Relaxed structures from a DFT study of perovskite CaZrO3; (111) film at +2% biaxial strain

They can include metastable forms, forms that only their symmetry keeps from distorting, and reference structures, such as a clean host or a free molecule. Many lattices were held, and may come from another functional. Learned potentials proposed many of the starting structures, and made any amorphous part.

A crystal, started in the perovskite structure (CaZrO3), relaxed in PBEsol while clamped as a (111) film:
{"group": "P2_1/c", "cell": {"a": 5.567, "b": 5.757, "c": 9.651, "beta": 123.2}, "sites": [["Ca", "4e", 0.2683, 0.5508, 0.7538], ["O", "4e", 0.1448, 0.5413, 0.2515], ["O", "4e", 0.2578, 0.202, 0.0599], ["O", "4e", 0.3574, 0.6989, 0.0556], ["Zr", "2b", 0.5, 0, 0], ["Zr", "2c", 0, 0, 0.5]]}

A crystal, started in the perovskite structure (CaZrO3), relaxed in r2SCAN+rVV10 while clamped as a (111) film:
{"group": "P2_1/c", "cell": {"a": 5.58, "b": 5.769, "c": 9.672, "beta": 123.21}, "sites": [["Ca", "4e", 0.2677, 0.5509, 0.7537], ["O", "4e", 0.1453, 0.541, 0.2515], ["O", "4e", 0.2564, 0.2014, 0.0592], ["O", "4e", 0.3576, 0.6985, 0.0551], ["Zr", "2b", 0.5, 0, 0], ["Zr", "2c", 0, 0, 0.5]]}

A crystal, started in the perovskite structure (CaZrO3), relaxed in LDA while clamped as a (111) film:
{"group": "P2_1/c", "cell": {"a": 5.513, "b": 5.704, "c": 9.554, "beta": 123.16}, "sites": [["Ca", "4e", 0.2697, 0.5529, 0.7541], ["O", "4e", 0.1418, 0.5431, 0.2517], ["O", "4e", 0.2591, 0.2015, 0.0621], ["O", "4e", 0.3601, 0.6979, 0.0573], ["Zr", "2b", 0.5, 0, 0], ["Zr", "2c", 0, 0, 0.5]]}
